Relaxed point defects in Bi2GeSe4 (R3m)

Each is one defect in a periodic cell, named by the atoms that it adds and removes. Nearby atoms may have rearranged, and its site needn't be the most stable one. Unless it was free, the lattice is the bulk crystal's, which may come from another functional.

One Se vacancy (Bi14Ge7Se27, charge -3, atomic moments summing to 0.7 μB), loosely relaxed in HSE06:
48
Lattice="-10.1702 3.523 0 -2.034 10.5691 0 -2.034 -1.1743 -13.3319" pbc="T T T"
Se -12.226 7.089 -11.471
Se -10.173 10.606 -11.453
Se -4.059 0.018 -11.401
Se -6.114 3.456 -11.368
Se -10.128 3.581 -11.364
Se -8.14 7.037 -11.416
Se -4.08 7.067 -11.433
Bi -2.078 1.146 -9.556
Bi -12.135 11.769 -9.573
Bi -6.114 1.218 -9.492
Bi -4.073 4.736 -9.459
Bi -8.168 4.782 -9.529
Bi -10.144 8.24 -9.499
Bi -6.096 8.254 -9.49
Se -12.171 9.41 -7.95
Se -4.057 9.442 -7.962
Se -8.121 2.335 -7.93
Se -4.058 2.379 -7.932
Se -10.143 5.939 -7.931
Se -6.044 5.914 -7.906
Se -8.133 9.361 -7.909
Se -6.219 10.581 -5.07
Se -10.222 3.555 -4.989
Se -4.107 7.192 -5.026
Se -6.206 3.449 -4.872
Se -2.147 3.377 -4.83
Se -8.133 7.074 -4.822
Se -10.366 10.612 -4.773
Ge -2.116 1.04 -3.85
Ge -6.006 8.307 -3.842
Ge -8.187 4.707 -3.672
Ge -2.312 8.345 -3.665
Ge -8.255 11.704 -3.686
Ge -4.134 4.482 -3.623
Ge -10.157 8.276 -3.555
Se -4.136 2.466 -1.646
Se -10.25 5.913 -1.594
Se -6.176 5.934 -1.612
Se -2.073 5.912 -1.589
Se -8.189 9.395 -1.609
Se -10.201 12.949 -1.582
Bi -4.772 9.794 -1.421
Bi -4.158 7.186 -0.057
Bi -2.198 10.589 -0.055
Bi -6.113 3.528 -0.017
Bi -2.144 3.557 -0.031
Bi -8.177 7.138 -0.03
Bi -10.124 10.588 -0.007

One Se vacancy (Bi14Ge7Se27, charge -4), relaxed in HSE06:
48
Lattice="-10.1702 3.523 0 -2.034 10.5691 0 -2.034 -1.1743 -13.3319" pbc="T T T"
Se -12.211 7.076 -11.457
Se -4.065 0.017 -11.395
Se -6.112 3.437 -11.352
Se -8.133 7.03 -11.389
Se -4.062 7.046 -11.425
Se -10.154 10.583 -11.444
Se -10.109 3.571 -11.322
Bi -2.078 1.135 -9.559
Bi -12.116 11.754 -9.561
Bi -6.099 1.201 -9.487
Bi -4.054 4.733 -9.456
Bi -8.158 4.767 -9.51
Bi -10.127 8.225 -9.496
Bi -6.087 8.247 -9.504
Se -4.051 9.435 -7.967
Se -8.108 2.315 -7.905
Se -4.054 2.367 -7.929
Se -10.14 5.924 -7.932
Se -6.016 5.911 -7.907
Se -8.107 9.335 -7.909
Se -12.16 9.401 -7.93
Se -6.153 10.593 -5.031
Se -6.201 3.441 -4.861
Se -10.362 3.589 -4.923
Se -2.16 3.565 -4.906
Se -8.214 6.923 -4.896
Se -4.216 7.215 -4.93
Se -10.058 10.436 -4.87
Ge -2.142 1.222 -3.821
Ge -6.149 8.255 -3.817
Ge -8.219 4.688 -3.69
Ge -10.138 8.266 -3.653
Ge -8.187 11.596 -3.711
Ge -4.164 4.559 -3.645
Ge -2.582 8.507 -3.488
Se -4.135 2.468 -1.616
Se -10.221 5.909 -1.589
Se -6.17 5.917 -1.622
Se -2.049 5.915 -1.606
Se -8.138 9.424 -1.56
Bi -4.596 9.722 -1.58
Se -10.184 12.924 -1.598
Bi -4.122 7.168 -0.083
Bi -2.139 10.589 -0.069
Bi -6.102 3.517 -0.021
Bi -2.15 3.551 -0.039
Bi -8.163 7.151 -0.031
Bi -10.101 10.58 -0.011

One Se vacancy (Bi14Ge7Se27, charge +2), relaxed in HSE06:
48
Lattice="-10.1702 3.523 0 -2.034 10.5691 0 -2.034 -1.1743 -13.3319" pbc="T T T"
Bi -10.181 5.94 -13.309
Bi -12.126 9.389 -13.287
Bi -6.104 5.823 -13.079
Bi -2.147 -1.054 -13.013
Se -10.261 3.525 -11.492
Se -6.134 3.584 -11.487
Se -12.264 7.099 -11.454
Se -10.149 10.572 -11.457
Se -4.142 -0.01 -11.437
Se -8.159 6.999 -11.4
Se -4.11 7.087 -11.444
Bi -2.113 1.166 -9.514
Bi -10.204 8.234 -9.55
Bi -6.14 8.288 -9.457
Bi -12.104 11.714 -9.485
Bi -6.167 1.197 -9.354
Bi -4.071 4.723 -9.369
Bi -8.162 4.827 -9.426
Se -4.057 9.422 -8.008
Se -8.15 2.326 -7.854
Se -4.085 2.387 -7.88
Se -10.202 5.941 -7.942
Se -6.137 5.918 -7.881
Se -12.167 9.394 -7.907
Se -8.191 9.441 -7.901
Se -6.183 10.532 -5.363
Se -4.093 7.128 -5.294
Se -10.22 3.597 -5.237
Se -6.221 3.552 -4.751
Se -2.135 3.123 -4.653
Se -7.885 7.25 -4.644
Se -10.652 10.815 -4.541
Ge -2.148 0.825 -4.334
Ge -5.836 8.415 -4.287
Ge -2.492 8.511 -4.144
Ge -4.075 4.228 -3.398
Ge -7.877 4.881 -3.429
Ge -8.624 11.973 -3.449
Ge -9.933 8.332 -3.194
Bi -4.277 9.525 -2.239
Se -4.142 2.32 -1.642
Se -10.217 5.933 -1.572
Se -6.148 5.884 -1.566
Se -8.181 9.413 -1.606
Se -10.205 12.958 -1.594
Se -2.082 5.886 -1.531
Bi -2.099 3.53 -0.067
Bi -6.09 3.419 -0.025

Ge in place of one Bi atom (Bi31Ge17Se64, charge -1), relaxed in r2SCAN+rVV10:
112
Lattice="-16.2723 0 0 -8.1361 -14.0922 0 -8.1361 4.6974 13.3319" pbc="T T T"
Se -22.397 -12.926 1.896
Se -18.308 -12.918 1.884
Se -14.231 -12.919 1.884
Se -10.142 -12.925 1.896
Se -20.346 -9.388 1.884
Se -16.27 -9.389 1.883
Se -12.194 -9.389 1.883
Se -8.134 -9.392 1.897
Se -18.308 -5.86 1.885
Se -14.231 -5.859 1.884
Se -10.169 -5.866 1.895
Se -6.097 -5.866 1.895
Se -16.269 -2.318 1.901
Se -12.204 -2.342 1.897
Se -8.133 -2.341 1.895
Se -4.062 -2.343 1.898
Bi -20.357 -11.74 3.848
Bi -12.173 -11.741 3.848
Bi -24.401 -11.735 3.889
Bi -16.265 -11.724 3.895
Bi -22.362 -8.206 3.901
Bi -18.295 -8.207 3.899
Bi -14.235 -8.207 3.898
Bi -10.17 -8.207 3.9
Bi -20.328 -4.685 3.902
Bi -16.264 -4.655 3.851
Bi -12.202 -4.685 3.901
Bi -8.128 -4.68 3.895
Bi -18.291 -1.155 3.892
Bi -14.237 -1.154 3.891
Bi -10.161 -1.151 3.9
Bi -6.094 -1.151 3.902
Se -26.44 -10.555 5.469
Se -22.363 -10.555 5.47
Se -18.307 -10.558 5.458
Se -14.223 -10.558 5.458
Se -24.403 -7.03 5.476
Se -20.332 -7.031 5.484
Se -16.264 -7.024 5.46
Se -12.2 -7.03 5.483
Se -22.366 -3.505 5.477
Se -18.293 -3.51 5.471
Se -14.236 -3.508 5.471
Se -10.164 -3.505 5.476
Se -20.332 0.024 5.47
Se -16.264 0.017 5.483
Se -12.196 0.024 5.469
Se -8.129 0.02 5.481
Se -24.412 -9.408 8.298
Se -20.339 -9.406 8.294
Se -16.275 -9.408 8.281
Se -12.211 -9.406 8.295
Se -22.375 -5.884 8.292
Se -18.307 -5.887 8.296
Se -14.242 -5.887 8.295
Se -10.175 -5.883 8.291
Se -20.341 -2.361 8.299
Se -16.274 -2.368 8.311
Se -12.208 -2.359 8.298
Se -8.138 -2.358 8.292
Se -18.317 1.165 8.314
Se -14.233 1.165 8.313
Se -10.171 1.165 8.297
Se -6.105 1.165 8.298
Ge -26.448 -8.238 9.504
Ge -22.374 -8.239 9.505
Ge -18.3 -8.243 9.504
Ge -14.25 -8.243 9.504
Ge -24.411 -4.712 9.501
Ge -20.339 -4.715 9.506
Ge -16.274 -4.725 9.521
Ge -12.21 -4.714 9.505
Ge -22.376 -1.187 9.506
Ge -18.307 -1.192 9.519
Ge -14.242 -1.191 9.518
Ge -10.173 -1.187 9.506
Ge -20.353 2.338 9.523
Ge -16.275 2.33 9.517
Ge -12.197 2.339 9.522
Ge -8.139 2.344 9.505
Se -16.27 -7.18 11.746
Se -28.485 -7.054 11.693
Se -20.326 -7.054 11.694
Se -24.406 -7.047 11.698
Se -26.44 -3.523 11.698
Se -22.37 -3.523 11.698
Se -18.296 -3.545 11.703
Se -14.242 -3.544 11.702
Se -24.405 0.013 11.693
Se -20.353 0.016 11.703
Se -16.269 0 11.698
Se -12.185 0.016 11.703
Se -18.326 3.528 11.703
Se -14.214 3.527 11.702
Se -22.489 3.589 11.75
Se -10.051 3.589 11.748
Ge -16.271 -9.392 13.25
Bi -28.536 -9.395 13.315
Bi -20.274 -9.397 13.313
Bi -26.45 -5.878 13.316
Bi -22.361 -5.879 13.316
Bi -18.271 -5.927 13.315
Bi -14.265 -5.926 13.314
Bi -16.268 -2.357 13.31
Bi -24.404 -2.338 13.316
Bi -20.331 -2.347 13.308
Bi -12.206 -2.346 13.309
Bi -22.402 1.227 13.316
Bi -18.309 1.177 13.31
Bi -14.228 1.177 13.31
Bi -10.134 1.227 13.317
Bi -16.269 4.689 13.307

Ge in place of one Bi atom (Bi13Ge8Se28, charge -1), relaxed in HSE06:
49
Lattice="-10.1702 3.523 0 -2.034 10.5691 0 -2.034 -1.1743 -13.3319" pbc="T T T"
Se -4.04 0.004 -11.474
Se -10.179 3.518 -11.467
Se -6.091 3.535 -11.475
Se -12.194 7.053 -11.471
Se -8.128 7.055 -11.472
Se -4.054 7.077 -11.468
Se -10.157 10.574 -11.47
Bi -6.047 1.182 -9.536
Bi -2.019 1.19 -9.501
Bi -8.136 4.689 -9.533
Bi -4.057 4.748 -9.54
Bi -10.148 8.236 -9.479
Bi -6.074 8.233 -9.501
Bi -12.175 11.766 -9.498
Se -8.095 2.362 -7.966
Se -4.038 2.367 -7.971
Se -6.074 5.882 -7.968
Se -8.098 9.409 -7.951
Se -10.136 5.88 -7.95
Se -12.172 9.413 -7.948
Se -4.037 9.409 -7.946
Se -10.196 3.487 -4.999
Se -6.131 3.485 -4.98
Se -2.062 3.481 -4.979
Se -8.16 7.012 -4.976
Se -4.089 7.009 -4.979
Se -10.188 10.529 -4.977
Se -6.128 10.531 -4.97
Ge -2.045 1.13 -3.788
Ge -8.16 4.657 -3.792
Ge -4.086 4.66 -3.791
Ge -10.184 8.179 -3.778
Ge -6.116 8.188 -3.776
Ge -12.217 11.71 -3.794
Ge -8.157 11.705 -3.775
Se -4.089 2.367 -1.606
Se -10.182 5.758 -1.555
Se -6.104 5.9 -1.607
Se -2.038 5.885 -1.607
Se -8.147 9.41 -1.601
Se -3.966 9.477 -1.563
Se -10.287 12.999 -1.562
Ge -10.168 3.542 -0.057
Bi -6.16 3.549 -0.028
Bi -2.008 3.488 -0.026
Bi -8.162 7.024 -0.034
Bi -4.029 7.115 -0.025
Bi -10.191 10.631 -0.035
Bi -6.051 10.58 -0.037

Ge in place of one Bi atom (Bi13Ge8Se28, atomic moments summing to 0.7 μB), relaxed in HSE06:
49
Lattice="-10.1702 3.523 0 -2.034 10.5691 0 -2.034 -1.1743 -13.3319" pbc="T T T"
Se -4.043 0.004 -11.477
Se -10.174 3.517 -11.476
Se -6.089 3.532 -11.482
Se -12.192 7.053 -11.482
Se -8.127 7.054 -11.482
Se -4.05 7.07 -11.476
Se -10.155 10.572 -11.481
Bi -6.043 1.175 -9.539
Bi -2.017 1.185 -9.504
Bi -8.137 4.682 -9.537
Bi -4.055 4.748 -9.544
Bi -10.146 8.234 -9.481
Bi -6.073 8.227 -9.504
Bi -12.17 11.765 -9.5
Se -8.095 2.366 -7.961
Se -4.037 2.364 -7.969
Se -6.072 5.883 -7.967
Se -10.138 5.882 -7.947
Se -12.172 9.412 -7.948
Se -8.097 9.406 -7.949
Se -4.037 9.404 -7.944
Se -10.179 3.486 -5.016
Se -6.114 3.484 -4.999
Se -2.045 3.479 -5.001
Se -8.141 7.017 -4.993
Se -4.074 7.011 -5.003
Se -10.178 10.527 -4.995
Se -6.115 10.536 -4.996
Ge -2.03 1.133 -3.8
Ge -8.142 4.659 -3.794
Ge -4.07 4.662 -3.8
Ge -10.166 8.178 -3.781
Ge -6.099 8.198 -3.784
Ge -12.203 11.708 -3.801
Ge -8.142 11.709 -3.78
Se -4.088 2.359 -1.613
Se -10.179 5.754 -1.567
Se -6.101 5.891 -1.612
Se -2.035 5.878 -1.612
Se -8.144 9.401 -1.606
Se -3.966 9.467 -1.573
Se -10.285 12.992 -1.57
Ge -10.162 3.53 -0.078
Bi -6.156 3.541 -0.022
Bi -2.006 3.478 -0.022
Bi -8.157 7.015 -0.031
Bi -4.026 7.106 -0.021
Bi -10.185 10.624 -0.031
Bi -6.049 10.573 -0.029

Bi in place of one Ge atom (Bi15Ge6Se28, charge +1), relaxed in r2SCAN+rVV10:
49
Lattice="-10.1702 3.523 0 -2.034 10.5691 0 -2.034 -1.1743 -13.3319" pbc="T T T"
Bi -8.128 2.34 -13.329
Se -10.172 3.523 -11.456
Se -4.049 7.05 -11.463
Se -10.163 10.58 -11.454
Se -4.061 0.007 -11.448
Se -6.1 3.528 -11.445
Se -12.196 7.053 -11.442
Se -8.125 7.05 -11.447
Bi -6.084 1.186 -9.432
Bi -2.022 1.18 -9.443
Bi -8.114 4.703 -9.436
Bi -4.05 4.713 -9.444
Bi -10.151 8.22 -9.446
Bi -6.084 8.232 -9.441
Bi -12.182 11.749 -9.43
Se -8.107 2.354 -7.871
Se -4.038 2.366 -7.882
Se -10.147 5.87 -7.887
Se -6.076 5.88 -7.877
Se -12.166 9.391 -7.883
Se -8.103 9.395 -7.874
Se -4.034 9.395 -7.874
Se -10.179 3.488 -5.07
Se -6.14 3.497 -5.069
Se -2.05 3.504 -5.061
Se -3.97 6.946 -5.132
Se -8.291 6.959 -5.108
Se -10.186 10.558 -5.072
Se -6.12 10.7 -5.141
Bi -6.12 8.205 -3.897
Ge -12.157 11.712 -3.851
Ge -2.005 1.179 -3.846
Ge -8.176 4.617 -3.837
Ge -4.064 4.619 -3.841
Ge -10.235 8.22 -3.827
Ge -8.178 11.776 -3.847
Se -4.076 2.366 -1.632
Se -10.179 5.895 -1.629
Se -6.118 5.891 -1.627
Se -2.051 5.895 -1.634
Se -8.137 9.41 -1.631
Se -4.085 9.411 -1.628
Se -10.183 12.937 -1.623
Bi -2.037 3.54 -0.02
Bi -10.161 3.556 0.001
Bi -8.139 7.062 -0.002
Bi -4.074 7.055 -0.002
Bi -10.194 10.587 -0.005
Bi -6.098 10.585 -0.001

Bi in place of one Ge atom (Bi15Ge6Se28, charge +1), relaxed in HSE06:
49
Lattice="-10.1702 3.523 0 -2.034 10.5691 0 -2.034 -1.1743 -13.3319" pbc="T T T"
Bi -8.128 2.328 -13.33
Se -4.057 0.008 -11.468
Se -10.165 3.527 -11.474
Se -6.098 3.527 -11.465
Se -12.193 7.059 -11.461
Se -8.122 7.054 -11.467
Se -4.047 7.054 -11.477
Se -10.159 10.583 -11.472
Bi -6.078 1.193 -9.466
Bi -2.018 1.192 -9.478
Bi -8.11 4.711 -9.471
Bi -4.044 4.711 -9.478
Bi -10.149 8.228 -9.48
Bi -6.084 8.24 -9.473
Bi -12.179 11.758 -9.463
Se -8.105 2.361 -7.918
Se -4.037 2.368 -7.924
Se -10.145 5.886 -7.936
Se -6.074 5.884 -7.93
Se -12.169 9.401 -7.93
Se -8.1 9.401 -7.932
Se -4.036 9.406 -7.924
Se -8.297 6.95 -5.062
Se -3.971 6.932 -5.084
Se -6.124 10.693 -5.091
Se -10.18 3.483 -5.021
Se -6.14 3.478 -5.02
Se -2.056 3.494 -5.014
Se -10.2 10.552 -5.023
Bi -6.123 8.197 -3.87
Ge -2.008 1.17 -3.807
Ge -8.177 4.605 -3.801
Ge -4.071 4.608 -3.8
Ge -10.241 8.215 -3.791
Ge -12.164 11.707 -3.808
Ge -8.186 11.761 -3.807
Se -4.075 2.365 -1.613
Se -10.179 5.893 -1.615
Se -6.118 5.876 -1.601
Se -2.051 5.892 -1.617
Se -8.148 9.412 -1.607
Se -4.078 9.418 -1.605
Se -10.183 12.935 -1.608
Bi -2.032 3.542 -0.025
Bi -10.15 3.563 -0.001
Bi -8.14 7.067 -0.007
Bi -4.069 7.062 -0.008
Bi -10.2 10.596 -0.005
Bi -6.097 10.587 -0.008

Bi in place of one Ge atom (Bi15Ge6Se28, atomic moments summing to 0.6 μB), relaxed in HSE06:
49
Lattice="-10.1702 3.523 0 -2.034 10.5691 0 -2.034 -1.1743 -13.3319" pbc="T T T"
Se -4.063 0.008 -11.475
Se -10.177 3.535 -11.477
Se -6.099 3.537 -11.474
Se -12.194 7.053 -11.464
Se -8.13 7.055 -11.474
Se -4.046 7.057 -11.497
Se -10.164 10.589 -11.48
Bi -6.087 1.2 -9.468
Bi -2.027 1.199 -9.468
Bi -8.131 4.714 -9.481
Bi -4.054 4.717 -9.497
Bi -6.094 8.245 -9.475
Bi -10.161 8.252 -9.469
Bi -12.184 11.757 -9.479
Se -8.126 2.369 -7.932
Se -4.049 2.399 -7.931
Se -10.154 5.906 -7.938
Se -6.095 5.894 -7.946
Se -12.194 9.417 -7.933
Se -8.106 9.429 -7.922
Se -4.053 9.409 -7.94
Se -8.276 6.899 -5.054
Se -3.926 6.908 -5.105
Se -6.074 10.685 -5.066
Se -10.15 3.444 -5.021
Se -6.107 3.466 -5.021
Se -2.026 3.485 -4.995
Se -10.156 10.53 -5.013
Bi -6.085 8.172 -3.899
Ge -1.974 1.163 -3.802
Ge -8.157 4.584 -3.799
Ge -4.048 4.613 -3.795
Ge -10.209 8.202 -3.786
Ge -12.143 11.679 -3.805
Ge -8.155 11.765 -3.798
Se -4.07 2.35 -1.628
Se -10.17 5.886 -1.625
Se -6.104 5.89 -1.633
Se -2.041 5.878 -1.628
Se -8.128 9.391 -1.64
Se -4.085 9.399 -1.634
Se -10.171 12.92 -1.618
Bi -6.098 3.517 -0.025
Bi -2.031 3.535 -0.036
Bi -10.161 3.563 -0.021
Bi -8.131 7.068 -0.022
Bi -4.079 7.059 -0.027
Bi -10.183 10.581 -0.032
Bi -6.095 10.587 -0.022

One interstitial Se atom (Bi14Ge7Se29, charge -2), relaxed in r2SCAN+rVV10:
50
Lattice="-10.1702 3.523 0 -2.034 10.5691 0 -2.034 -1.1743 -13.3319" pbc="T T T"
Se -4.11 0.258 -11.883
Se -3.923 6.871 -11.794
Se -6.091 3.538 -11.606
Se -12.189 6.967 -11.564
Se -8.037 7.142 -11.554
Se -10.235 10.587 -11.588
Se -10.158 3.501 -11.537
Se -5.346 8.74 -9.797
Bi -6.151 1.096 -9.606
Bi -4.086 4.628 -9.578
Bi -8.111 4.747 -9.562
Bi -10.151 8.217 -9.565
Bi -2.14 0.81 -9.388
Bi -12.574 11.777 -9.431
Se -8.128 2.311 -8.161
Se -4.079 2.258 -8.016
Se -10.125 5.925 -8.039
Se -12.271 9.346 -8.014
Se -6.059 5.507 -7.844
Se -8.461 9.58 -7.817
Se -3.296 9.774 -7.271
Bi -5.847 8.375 -7.149
Se -1.984 3.522 -5.133
Se -8.034 7.115 -5.065
Se -10.244 10.626 -5.077
Se -6.098 3.432 -5.017
Se -4.075 6.997 -4.987
Se -6.072 10.529 -4.961
Se -9.944 3.701 -4.832
Ge -4.027 4.596 -3.86
Ge -10.176 8.293 -3.906
Ge -1.84 1.291 -3.782
Ge -12.164 11.749 -3.766
Ge -8.209 11.713 -3.802
Ge -7.937 4.776 -3.739
Ge -6.122 8.243 -3.654
Se -2.051 6.041 -1.913
Se -4.095 2.404 -1.789
Se -8.04 9.297 -1.811
Se -10.162 12.915 -1.762
Se -10.113 5.909 -1.736
Se -6.099 5.851 -1.739
Se -4.067 9.474 -1.744
Bi -2.023 3.597 -0.219
Bi -4.032 7.086 -0.156
Bi -10.163 10.498 -0.17
Bi -6.102 3.522 -0.091
Bi -10.165 3.572 -0.124
Bi -6.135 10.608 -0.097
Bi -8.036 7.1 0

One interstitial Se atom (Bi14Ge7Se29), loosely relaxed in r2SCAN+rVV10:
50
Lattice="-10.1702 3.523 0 -2.034 10.5691 0 -2.034 -1.1743 -13.3319" pbc="T T T"
Bi -4.105 2.333 -13.329
Bi -10.226 5.877 -13.325
Bi -6.138 5.865 -13.309
Se -4.071 -0.03 -11.476
Se -8.194 7.03 -11.454
Se -4.111 7.02 -11.455
Se -12.272 7.053 -11.454
Se -10.213 10.541 -11.482
Se -10.215 3.518 -11.435
Se -6.141 3.494 -11.443
Bi -6.115 1.109 -9.545
Bi -2.078 1.179 -9.467
Bi -8.176 4.67 -9.478
Bi -6.161 8.185 -9.462
Bi -12.258 11.678 -9.537
Bi -4.13 4.665 -9.408
Bi -10.236 8.213 -9.432
Se -8.114 2.249 -8.011
Se -4.1 9.352 -7.959
Se -4.119 2.307 -7.882
Se -10.197 5.869 -7.887
Se -6.151 5.851 -7.861
Se -12.249 9.384 -7.868
Se -8.162 9.378 -7.886
Se -9.06 3.781 -5.582
Se -2.057 3.439 -5.05
Se -8.022 7.118 -4.955
Se -3.037 10.084 -5.015
Se -10.274 10.497 -5.019
Se -6 3.551 -4.928
Se -4.142 6.858 -4.923
Se -6.307 10.644 -4.93
Ge -10.173 8.178 -3.808
Ge -2.355 1.262 -3.665
Ge -3.99 4.586 -3.744
Ge -7.903 4.813 -3.697
Ge -2.184 7.944 -3.717
Ge -6.133 8.249 -3.724
Ge -8.317 11.73 -3.743
Se -10.235 12.937 -1.656
Se -4.149 2.35 -1.607
Se -2.095 5.847 -1.618
Se -10.223 5.877 -1.636
Se -6.141 5.915 -1.592
Se -8.187 9.395 -1.638
Se -4.117 9.387 -1.588
Bi -6.17 3.515 -0.01
Bi -10.228 10.573 -0.044
Bi -6.153 10.569 -0.005
Bi -2.078 10.569 -0.037

One interstitial Se atom (Bi14Ge7Se29), relaxed in HSE06:
50
Lattice="-10.1702 3.523 0 -2.034 10.5691 0 -2.034 -1.1743 -13.3319" pbc="T T T"
Bi -6.141 5.877 -13.308
Se -4.077 -0.02 -11.487
Se -6.135 3.502 -11.452
Se -12.269 7.049 -11.472
Se -8.191 7.025 -11.466
Se -4.099 7.03 -11.462
Se -10.208 10.548 -11.487
Se -10.209 3.523 -11.45
Bi -6.117 1.127 -9.566
Bi -12.254 11.693 -9.56
Bi -2.073 1.176 -9.501
Bi -8.168 4.675 -9.504
Bi -10.225 8.211 -9.464
Bi -6.147 8.195 -9.493
Bi -4.12 4.676 -9.445
Se -8.122 2.272 -8.046
Se -4.093 9.364 -7.985
Se -4.11 2.317 -7.94
Se -10.203 5.869 -7.938
Se -6.143 5.862 -7.915
Se -12.239 9.389 -7.925
Se -8.16 9.382 -7.946
Se -9.034 3.753 -5.575
Se -2.085 3.438 -4.983
Se -3.027 10.083 -5.015
Se -10.289 10.474 -4.956
Se -6.005 3.546 -4.889
Se -4.156 6.848 -4.875
Se -8.033 7.104 -4.915
Se -6.317 10.627 -4.889
Ge -10.184 8.169 -3.765
Ge -2.358 1.238 -3.655
Ge -4.016 4.581 -3.695
Ge -7.91 4.797 -3.675
Ge -2.21 7.945 -3.697
Ge -6.157 8.237 -3.687
Ge -8.318 11.719 -3.711
Se -4.144 2.342 -1.595
Se -10.224 5.872 -1.617
Se -6.138 5.912 -1.572
Se -2.094 5.855 -1.604
Se -8.188 9.393 -1.618
Se -4.115 9.39 -1.583
Se -10.229 12.945 -1.632
Bi -6.16 3.517 -0.008
Bi -2.063 3.507 -0.005
Bi -8.19 7.051 0.001
Bi -10.224 10.584 -0.045
Bi -6.147 10.566 -0.01
Bi -2.081 10.572 -0.034

One interstitial Se atom (Bi14Ge7Se29, charge -2), relaxed in HSE06:
50
Lattice="-10.1702 3.523 0 -2.034 10.5691 0 -2.034 -1.1743 -13.3319" pbc="T T T"
Se -4.105 0.246 -11.881
Se -3.928 6.88 -11.791
Se -6.092 3.531 -11.621
Se -12.186 6.983 -11.583
Se -8.053 7.137 -11.583
Se -10.225 10.591 -11.608
Se -10.157 3.504 -11.544
Se -5.33 8.761 -9.783
Bi -6.159 1.098 -9.622
Bi -4.084 4.629 -9.606
Bi -8.098 4.754 -9.587
Bi -10.143 8.221 -9.594
Bi -2.139 0.81 -9.4
Bi -12.568 11.795 -9.442
Se -8.126 2.329 -8.201
Se -4.087 2.265 -8.066
Se -10.111 5.928 -8.091
Se -12.264 9.342 -8.072
Se -6.047 5.506 -7.892
Se -8.466 9.586 -7.862
Se -3.292 9.788 -7.289
Bi -5.833 8.384 -7.146
Se -1.983 3.523 -5.068
Se -6.104 3.439 -4.986
Se -4.083 6.996 -4.987
Se -8.03 7.109 -5.043
Se -6.079 10.5 -4.953
Se -10.223 10.598 -5.034
Se -9.968 3.696 -4.825
Ge -10.156 8.272 -3.868
Ge -1.848 1.275 -3.759
Ge -4.042 4.608 -3.836
Ge -12.171 11.723 -3.763
Ge -8.194 11.714 -3.785
Ge -7.965 4.765 -3.717
Ge -6.128 8.229 -3.655
Se -2.056 6.047 -1.886
Se -4.099 2.4 -1.763
Se -8.039 9.295 -1.785
Se -10.114 5.898 -1.716
Se -6.087 5.857 -1.715
Se -4.063 9.472 -1.722
Se -10.168 12.921 -1.739
Bi -2.022 3.579 -0.198
Bi -4.028 7.083 -0.154
Bi -10.184 10.514 -0.157
Bi -6.107 3.529 -0.092
Bi -10.161 3.58 -0.128
Bi -6.138 10.606 -0.101
Bi -8.036 7.115 0.001

Bi in place of one Se atom (Bi15Ge7Se27, charge -1), loosely relaxed in r2SCAN+rVV10:
49
Lattice="-10.1702 3.523 0 -2.034 10.5691 0 -2.034 -1.1743 -13.3319" pbc="T T T"
Se -4.059 -0.001 -11.499
Se -10.18 3.509 -11.476
Se -6.098 3.534 -11.473
Se -8.165 7.025 -11.55
Se -12.215 7.09 -11.537
Se -4.06 7.055 -11.494
Se -10.113 10.542 -11.541
Bi -6.086 1.174 -9.511
Bi -8.129 4.707 -9.512
Bi -4.044 4.702 -9.51
Bi -10.15 8.213 -9.51
Bi -6.044 8.248 -9.367
Bi -2.013 1.136 -9.319
Bi -12.216 11.755 -9.321
Se -8.054 2.386 -7.913
Se -4.086 2.375 -7.908
Se -6.078 5.839 -7.926
Se -10.105 5.903 -7.893
Se -12.156 9.331 -7.896
Se -8.147 9.4 -7.913
Bi -4.045 9.367 -7.373
Se -2.068 3.466 -5.056
Se -10.213 10.552 -5.066
Se -10.167 3.518 -5.022
Se -6.111 3.511 -5.049
Se -8.143 7.024 -5.049
Se -4.095 7.009 -5.038
Se -6.158 10.561 -5.02
Ge -2.053 1.159 -3.806
Ge -4.068 4.616 -3.823
Ge -8.093 4.699 -3.822
Ge -10.192 8.193 -3.846
Ge -6.134 8.192 -3.821
Ge -12.208 11.721 -3.826
Ge -8.201 11.731 -3.833
Se -4.097 2.369 -1.671
Se -10.202 5.889 -1.672
Se -6.114 5.884 -1.655
Se -2.042 5.877 -1.667
Se -8.154 9.393 -1.668
Se -4.064 9.4 -1.674
Se -10.186 12.955 -1.662
Bi -2.027 3.521 -0.052
Bi -0.01 0.008 -0.041
Bi -6.131 3.532 -0.038
Bi -8.132 7.052 -0.018
Bi -4.058 7.084 -0.045
Bi -10.167 10.553 -0.024
Bi -6.119 10.582 -0.025

Bi in place of one Se atom (Bi15Ge7Se27, charge +1), relaxed in r2SCAN+rVV10:
49
Lattice="-10.1702 3.523 0 -2.034 10.5691 0 -2.034 -1.1743 -13.3319" pbc="T T T"
Bi -6.091 5.887 -13.308
Se -4.073 0.019 -11.442
Se -10.18 3.536 -11.421
Se -6.11 3.533 -11.416
Se -12.246 7.096 -11.427
Se -8.141 7.059 -11.41
Se -4.055 7.065 -11.416
Se -10.154 10.584 -11.425
Bi -2.058 1.182 -9.451
Bi -6.094 1.207 -9.423
Bi -8.138 4.698 -9.441
Bi -4.036 4.709 -9.412
Bi -10.165 8.232 -9.438
Bi -6.08 8.252 -9.444
Bi -12.192 11.758 -9.441
Se -8.108 2.348 -7.859
Se -10.174 5.869 -7.876
Se -12.191 9.41 -7.859
Se -4.037 9.432 -7.87
Se -4.051 2.37 -7.846
Se -6.133 5.92 -7.826
Se -8.108 9.379 -7.841
Bi -8.077 6.981 -5.376
Se -10.142 3.42 -5.059
Se -6.108 3.357 -5.041
Se -2.126 3.57 -5.015
Se -4.035 7.089 -5.045
Se -10.25 10.517 -5.021
Se -6.005 10.594 -5.032
Ge -10.25 8.223 -4.078
Ge -8.1 4.482 -3.947
Ge -5.992 8.268 -3.91
Ge -1.971 1.157 -3.777
Ge -4.135 4.729 -3.791
Ge -8.075 11.647 -3.771
Ge -12.222 11.72 -3.778
Se -4.115 2.353 -1.635
Se -10.195 5.917 -1.618
Se -6.111 5.91 -1.594
Se -2.048 5.895 -1.62
Se -8.165 9.413 -1.616
Se -4.086 9.409 -1.626
Se -10.19 12.998 -1.648
Bi -0.028 0.028 -0.012
Bi -2.04 3.529 -0.011
Bi -6.124 3.552 -0.001
Bi -8.144 7.068 -0.005
Bi -10.176 10.616 -0.03
Bi -6.134 10.577 -0.015
